Relaxed surfaces of ReAu5Bi3Sb3As6 (P-3)

Miller indices refer to the conventional cell with roughly a = 9.3 Å, c = 11.1 Å. A slab's termination, or an adsorbate's site, needn't be the most stable one. Unless it was free, the lattice is the bulk crystal's, which may come from another functional.

A (10-11) slab with CH3 added as an adsorbate (24 As, 20 Au, 12 Bi, 1 C, 3 H, 4 Re and 12 Sb atoms), relaxed in r2SCAN with the first 55 atoms held:
76
Lattice="9.3578 0 0 4.6789 13.6436 0 0 0 27.5532" pbc="T T F"
Bi 9.15 10.112 6.457
Sb 2.088 0.162 7.505
Sb 5.692 10.26 7.538
As 11.445 9.038 7.638
As 5.416 1.428 7.729
As 6.624 4.635 7.694
As 10.205 5.962 8.02
Au 9.103 3.634 8.23
Au 4.5 7.928 8.3
Au 9.074 12.53 8.253
Au 4.502 12.616 8.397
Re 9.224 8.146 8.537
Re 4.545 3.606 8.585
As 2.226 2.549 8.671
Sb 7.86 1.349 8.844
As 3.303 5.753 8.811
As 6.993 6.941 8.762
Sb 11.519 11.375 8.943
As 7.869 10.223 9.093
Bi 4.679 0.658 10.576
As 5.712 3.926 10.582
As 10.278 8.363 10.683
Bi 4.679 9.595 10.694
Bi 9.358 4.95 10.766
Sb 5.752 12.914 10.864
Au 7.047 6.242 11.435
Au 2.286 6.267 11.469
Au 2.339 1.609 11.553
Au 7.018 1.609 11.553
Au 7.072 10.595 11.637
Au 11.668 10.621 11.671
Sb 3.606 3.949 12.242
Bi 9.358 11.913 12.34
Bi 4.679 7.268 12.412
As 8.438 8.499 12.423
Bi 9.358 2.561 12.53
As 13.004 12.937 12.524
Sb 7.041 5.275 14.039
As 10.526 6.475 14.034
Sb 5.968 1.654 14.092
As 11.516 9.773 14.149
As 2.201 0.495 14.152
As 5.917 10.957 14.195
Au 4.679 4.016 14.813
Au 9.358 4.016 14.813
Re 9.358 8.586 14.797
Au 4.703 8.704 14.769
Re 4.679 13.09 14.829
Au 9.333 12.972 14.856
As 8.12 10.719 15.43
Sb 3.39 6.379 15.533
As 7.156 7.537 15.473
As 11.879 11.903 15.477
As 8.189 1.558 15.591
Sb 2.317 2.757 15.587
As 10.137 8.573 17.195
As 5.326 13.007 17.266
Sb 5.429 3.95 17.54
Bi 4.295 0.149 17.57
Bi 8.861 4.891 17.592
Bi 4.773 8.92 17.637
Au 6.497 6.505 17.745
Au 11.275 6.326 17.846
Au 6.803 10.934 17.817
Au 11.298 10.945 17.791
Au 6.747 1.534 17.893
Au 1.827 1.624 18.066
As 2.925 4.046 18.613
As 12.577 13.037 18.683
Sb 7.991 8.722 18.884
Bi 8.942 2.431 19.444
Bi 9.181 11.446 19.57
C 3.318 4.254 20.541
H 3.92 5.148 20.691
H 3.853 3.374 20.892
H 2.373 4.35 21.073

A (10-11) slab with CH3 added as an adsorbate (24 As, 20 Au, 12 Bi, 1 C, 3 H, 4 Re and 12 Sb atoms), relaxed in r2SCAN with the first 53 atoms held:
76
Lattice="9.3578 0 0 4.6789 13.6436 0 0 0 27.5532" pbc="T T F"
Bi 9.167 11.35 5.552
As 3.325 3.394 5.849
Bi 9.048 2.717 5.884
Sb 7.786 8.682 6.252
As 12.653 12.924 6.318
Au 1.97 1.505 6.958
Au 6.866 1.433 7.105
Au 2.748 5.432 7.117
Au 11.374 10.906 7.233
Au 6.669 10.906 7.31
Sb 5.476 3.795 7.435
Au 6.572 6.303 7.415
Bi 4.404 0.086 7.467
Bi 4.433 9.203 7.486
Bi 9.303 5.19 7.613
As 5.323 13.045 7.78
As 9.961 8.823 7.91
As 8.189 1.558 9.462
Sb 2.317 2.757 9.466
Sb 3.39 6.379 9.52
As 7.156 7.537 9.58
As 8.12 10.719 9.623
As 11.879 11.903 9.576
Au 4.679 4.016 10.241
Au 9.358 4.016 10.241
Au 9.333 12.972 10.197
Re 4.679 13.09 10.224
Re 9.358 8.586 10.257
Au 4.703 8.704 10.284
As 2.201 0.495 10.901
As 11.516 9.773 10.905
As 5.917 10.957 10.858
Sb 5.968 1.654 10.961
Sb 7.041 5.275 11.015
As 10.526 6.475 11.019
Bi 9.358 2.561 12.524
As 13.004 12.937 12.53
Bi 4.679 7.268 12.641
As 8.438 8.499 12.63
Bi 9.358 11.913 12.713
Sb 3.606 3.949 12.811
Au 7.072 10.595 13.416
Au 11.668 10.621 13.382
Au 2.339 1.609 13.5
Au 7.018 1.609 13.5
Au 7.047 6.242 13.619
Au 2.286 6.267 13.585
Sb 5.752 12.914 14.189
Bi 9.358 4.95 14.288
As 10.278 8.363 14.371
Bi 4.679 9.595 14.359
Bi 4.679 0.658 14.477
As 5.712 3.926 14.471
As 7.935 10.258 15.944
Sb 11.582 11.4 16.131
Sb 7.916 1.368 16.239
As 2.272 2.558 16.287
As 7.07 7.043 16.26
As 3.388 5.779 16.393
Re 4.579 3.62 16.504
Re 9.323 8.196 16.552
Au 4.579 12.647 16.686
Au 9.212 3.658 16.831
Au 4.561 7.99 16.801
Au 9.142 12.597 16.819
As 10.28 6.004 17.073
As 6.776 4.72 17.26
As 5.483 1.508 17.402
As 11.508 9.086 17.477
Sb 2.149 0.225 17.582
Sb 5.808 10.305 17.564
Bi 9.083 10.208 18.601
C 6.814 5.102 19.189
H 5.926 5.681 19.438
H 7.716 5.659 19.429
H 6.797 4.153 19.722

A (0001) slab with CH3 added as an adsorbate (24 As, 20 Au, 12 Bi, 1 C, 3 H, 4 Re and 12 Sb atoms), relaxed in r2SCAN with the first 48 atoms held:
76
Lattice="9.3578 0 0 0 16.2082 0 0 0 24.2085" pbc="T T F"
Bi 0.001 5.402 5.018
Bi 4.694 13.529 5.011
Au 0.005 0.009 6.615
Au 4.672 8.113 6.618
Au 4.951 15.614 6.742
Bi 4.667 2.716 6.813
Au 1.664 4.143 6.774
Au 7.43 4.595 6.763
Au 0.267 7.467 6.773
Bi 0.003 10.794 6.829
Au 6.33 12.266 6.79
Au 2.804 12.738 6.815
Sb 2.433 0.03 7.598
Sb 8.108 2.085 7.608
Sb 3.509 5.981 7.611
Sb 7.108 8.128 7.607
Sb 3.424 10.194 7.599
Sb 8.178 14.096 7.61
As 5.847 0.834 8.635
As 2.478 2.623 8.635
As 5.712 4.647 8.635
As 1.169 8.938 8.635
As 7.156 10.727 8.635
As 1.033 12.751 8.635
Bi 0 5.403 9.35
Bi 4.679 13.507 9.35
Re 4.679 2.701 9.881
Re 0 10.805 9.881
Au 0.024 2.749 9.992
Au 7.047 6.708 9.992
Au 2.286 6.751 9.992
Au 4.703 10.853 9.992
Au 2.369 14.813 9.992
Au 6.965 14.855 9.992
Bi 0 0 10.237
Bi 4.679 8.104 10.237
As 3.759 0.741 11.221
As 6.837 2.885 11.221
As 3.441 4.479 11.221
As 8.438 8.845 11.221
As 2.158 10.989 11.221
As 8.12 12.583 11.221
As 1.238 3.626 12.145
As 7.2 5.219 12.145
As 0.92 7.364 12.145
As 5.917 11.73 12.145
As 2.521 13.323 12.145
As 5.599 15.468 12.145
Au 0.027 13.622 13.226
Au 2.428 1.453 13.255
Au 4.669 5.215 13.343
Au 7.002 9.615 13.348
Au 6.329 1.449 13.371
Bi 4.556 8.223 13.387
Bi 9.026 0.28 13.5
Re 0.024 5.517 13.511
Au 2.049 9.438 13.455
Re 4.665 13.401 13.481
Bi 9.29 11.018 14.308
As 7.867 7.341 14.491
As 3.418 15.501 14.478
As 2.277 4.979 14.627
As 6.748 14.034 14.742
As 3.19 11.918 14.783
As 8.662 3.79 15.012
Sb 1.117 7.429 15.311
Sb 5.747 11.474 15.251
Bi 5.944 3.351 15.459
Sb 1.057 14.751 15.521
Sb 1.534 2.451 15.623
Sb 5.617 6.479 15.629
Sb 5.623 0.154 15.734
C 9.289 10.938 16.6
H 8.762 10.038 16.911
H 0.968 10.914 16.927
H 8.789 11.827 16.977

A (0001) slab with CH3 added as an adsorbate (24 As, 20 Au, 12 Bi, 1 C, 3 H, 4 Re and 12 Sb atoms), relaxed in r2SCAN with the first 46 atoms held:
76
Lattice="9.3578 0 0 0 16.2082 0 0 0 24.2085" pbc="T T F"
Sb 1.562 2.632 5.999
Sb 7.402 0.162 6.118
Sb 5.538 6.368 6.124
Sb 1.499 13.81 6.071
Sb 0.97 7.493 6.352
Sb 5.849 11.578 6.399
As 8.539 3.601 6.87
As 3.61 15.275 6.908
Bi 4.939 2.714 7.032
As 2.188 5.065 7.023
As 3.179 11.869 6.987
Bi 9.186 10.864 7.122
As 7.794 7.28 7.229
As 6.996 13.937 7.196
Au 2.66 1.452 8.245
Re 0.009 5.511 8.214
Re 4.733 13.461 8.215
Bi 0.199 0.041 8.263
Bi 4.51 8.221 8.262
Au 1.967 9.474 8.272
Au 4.661 5.238 8.41
Au 6.986 9.606 8.384
Au 0.028 13.399 8.396
Au 7.011 1.441 8.458
As 1.238 3.626 9.563
As 7.2 5.219 9.563
As 0.92 7.364 9.563
As 5.917 11.73 9.563
As 2.521 13.323 9.563
As 5.599 15.468 9.563
As 3.759 0.741 10.488
As 6.837 2.885 10.488
As 3.441 4.479 10.488
As 8.438 8.845 10.488
As 2.158 10.989 10.488
As 8.12 12.583 10.488
Bi 0 0 11.472
Bi 4.679 8.104 11.472
Au 0.024 2.749 11.716
Au 7.047 6.708 11.716
Au 2.286 6.751 11.716
Au 4.703 10.853 11.716
Au 2.369 14.813 11.716
Au 6.965 14.855 11.716
Re 4.679 2.701 11.828
Re 0 10.805 11.828
As 5.04 5.056 12.625
Bi 9.352 5.376 12.676
Bi 4.649 13.483 12.678
As 6.065 0.856 12.9
As 1.437 8.984 12.929
As 7.097 10.51 12.863
As 0.803 12.944 12.92
As 2.423 2.439 13.047
Sb 8.117 2.132 14.064
Sb 7.141 8.067 14.084
Sb 3.626 10.138 14.136
Sb 7.946 14.123 14.194
Sb 2.531 16.166 14.154
Bi 4.879 2.982 14.739
Au 2.246 4.209 14.836
Bi 0.057 10.823 14.753
Au 6.377 11.949 14.83
Au 2.511 12.66 14.807
Au 5.173 15.653 14.796
Au 6.196 5.47 14.942
Au 0.029 0.01 14.983
Au 0.302 7.787 15.013
Au 4.674 7.827 15.051
Bi 8.868 5.174 15.787
Sb 2.51 6.623 15.978
Bi 4.647 13.448 16.368
C 2.507 6.704 18.148
H 1.598 6.248 18.53
H 3.38 6.166 18.51
H 2.562 7.746 18.453

A (0001) slab (24 As, 20 Au, 12 Bi, 4 Re and 12 Sb atoms), relaxed in r2SCAN with the first 48 atoms held:
72
Lattice="9.3578 0 0 0 16.2082 0 0 0 24.2085" pbc="T T F"
Bi 0.001 5.402 5.018
Bi 4.694 13.529 5.011
Au 0.005 0.009 6.615
Au 4.672 8.113 6.618
Au 4.951 15.614 6.742
Bi 4.667 2.716 6.813
Au 1.664 4.143 6.774
Au 7.43 4.595 6.763
Au 0.267 7.467 6.773
Bi 0.003 10.794 6.829
Au 6.33 12.266 6.79
Au 2.804 12.738 6.815
Sb 2.433 0.03 7.598
Sb 8.108 2.085 7.608
Sb 3.509 5.981 7.611
Sb 7.108 8.128 7.607
Sb 3.424 10.194 7.599
Sb 8.178 14.096 7.61
As 5.847 0.834 8.635
As 2.478 2.623 8.635
As 5.712 4.647 8.635
As 1.169 8.938 8.635
As 7.156 10.727 8.635
As 1.033 12.751 8.635
Bi 0 5.403 9.35
Bi 4.679 13.507 9.35
Re 4.679 2.701 9.881
Re 0 10.805 9.881
Au 0.024 2.749 9.992
Au 7.047 6.708 9.992
Au 2.286 6.751 9.992
Au 4.703 10.853 9.992
Au 2.369 14.813 9.992
Au 6.965 14.855 9.992
Bi 0 0 10.237
Bi 4.679 8.104 10.237
As 3.759 0.741 11.221
As 6.837 2.885 11.221
As 3.441 4.479 11.221
As 8.438 8.845 11.221
As 2.158 10.989 11.221
As 8.12 12.583 11.221
As 1.238 3.626 12.145
As 7.2 5.219 12.145
As 0.92 7.364 12.145
As 5.917 11.73 12.145
As 2.521 13.323 12.145
As 5.599 15.468 12.145
Au 2.407 1.468 13.244
Au 0.054 13.491 13.243
Au 4.639 5.29 13.319
Au 7.038 9.66 13.335
Au 6.414 1.423 13.35
Bi 4.508 8.341 13.405
Au 1.9 9.473 13.406
Bi 9.089 0.153 13.516
Re 0.009 5.548 13.515
Re 4.676 13.454 13.464
As 7.84 7.376 14.467
As 3.451 15.568 14.465
As 2.244 5.008 14.649
Bi 9.26 11.009 14.576
As 6.83 14.066 14.663
As 8.622 3.83 15.018
As 3.161 12.271 14.976
Sb 1.047 7.508 15.33
Sb 5.792 11.6 15.261
Bi 5.901 3.354 15.367
Sb 1.478 2.464 15.594
Sb 5.57 6.539 15.59
Sb 1.234 14.474 15.556
Sb 5.684 0.162 15.729

A (0001) slab (24 As, 20 Au, 12 Bi, 4 Re and 12 Sb atoms), relaxed in r2SCAN with the first 46 atoms held:
72
Lattice="9.3578 0 0 0 16.2082 0 0 0 24.2085" pbc="T T F"
Sb 1.562 2.632 5.999
Sb 7.402 0.162 6.118
Sb 5.538 6.368 6.124
Sb 1.499 13.81 6.071
Sb 0.97 7.493 6.352
Sb 5.849 11.578 6.399
As 8.539 3.601 6.87
As 3.61 15.275 6.908
Bi 4.939 2.714 7.032
As 2.188 5.065 7.023
As 3.179 11.869 6.987
Bi 9.186 10.864 7.122
As 7.794 7.28 7.229
As 6.996 13.937 7.196
Au 2.66 1.452 8.245
Re 0.009 5.511 8.214
Re 4.733 13.461 8.215
Bi 0.199 0.041 8.263
Bi 4.51 8.221 8.262
Au 1.967 9.474 8.272
Au 4.661 5.238 8.41
Au 6.986 9.606 8.384
Au 0.028 13.399 8.396
Au 7.011 1.441 8.458
As 1.238 3.626 9.563
As 7.2 5.219 9.563
As 0.92 7.364 9.563
As 5.917 11.73 9.563
As 2.521 13.323 9.563
As 5.599 15.468 9.563
As 3.759 0.741 10.488
As 6.837 2.885 10.488
As 3.441 4.479 10.488
As 8.438 8.845 10.488
As 2.158 10.989 10.488
As 8.12 12.583 10.488
Bi 0 0 11.472
Bi 4.679 8.104 11.472
Au 0.024 2.749 11.716
Au 7.047 6.708 11.716
Au 2.286 6.751 11.716
Au 4.703 10.853 11.716
Au 2.369 14.813 11.716
Au 6.965 14.855 11.716
Re 4.679 2.701 11.828
Re 0 10.805 11.828
As 5.088 5.047 12.6
Bi 0.002 5.38 12.697
Bi 4.646 13.475 12.721
As 6.061 0.874 12.922
As 1.438 8.972 12.917
As 7.097 10.503 12.876
As 0.834 12.93 12.929
As 2.416 2.485 13.031
Sb 2.491 0 14.138
Sb 8.098 2.201 14.079
Sb 7.142 8.033 14.11
Sb 3.642 10.023 14.133
Sb 8.004 14.127 14.165
Bi 4.822 2.991 14.747
Au 2.25 4.343 14.789
Bi 0.049 10.801 14.76
Au 6.428 11.967 14.838
Au 2.523 12.594 14.811
Au 5.126 15.695 14.807
Au 6.371 5.367 14.863
Au 4.586 7.595 14.888
Au 9.347 0.062 14.98
Au 0.368 7.785 14.991
Bi 9.037 5.219 15.912
Sb 2.496 6.641 16.241
Bi 4.653 13.45 16.337
